Relaxed structures from a DFT study of the gas-phase reaction Hf(CH3)2Cp2 + B(OH)(OSiH3)2 → Hf(OB(OSiH3)2)(CH3)Cp2 + CH4; second reactant: a molecular model of boron's hydroxyl, surface modeled: silica

They can include metastable forms and fragments. Learned potentials proposed many of the starting structures.

A free molecule (1 B, 11 C, 19 H, 1 Hf, 3 O and 2 Si atoms, singlet), relaxed in ωB97X-D3(BJ):
37
pbc="F F F"
Hf -0.007 -0.439 0.508
C -1.3 0.45 2.134
H -2.334 0.566 1.768
H -0.95 1.45 2.438
H -1.35 -0.171 3.046
C 1.785 1.187 1.239
H 1.511 2.24 1.31
C 1.67 0.225 2.276
H 1.31 0.415 3.285
C 2.081 -1.025 1.76
H 2.11 -1.964 2.312
C 2.452 -0.837 0.398
H 2.82 -1.605 -0.283
C 2.286 0.534 0.089
H 2.471 0.995 -0.881
C -1.606 -1.878 -0.814
H -2.166 -1.381 -1.605
C -2.002 -1.998 0.534
H -2.934 -1.636 0.965
C -0.961 -2.661 1.243
H -0.963 -2.897 2.307
C 0.069 -2.958 0.323
H 1.002 -3.473 0.548
C -0.313 -2.449 -0.946
H 0.271 -2.51 -1.863
O -0.496 0.84 -0.935
B -0.327 1.851 -1.816
O 0.283 1.641 -3.036
Si 0.692 0.18 -3.67
H 1.72 -0.504 -2.84
H -0.492 -0.714 -3.771
H 1.249 0.42 -5.022
O -0.756 3.127 -1.542
Si -1.532 3.616 -0.17
H -2.727 2.78 0.101
H -1.947 5.023 -0.388
H -0.615 3.559 0.997
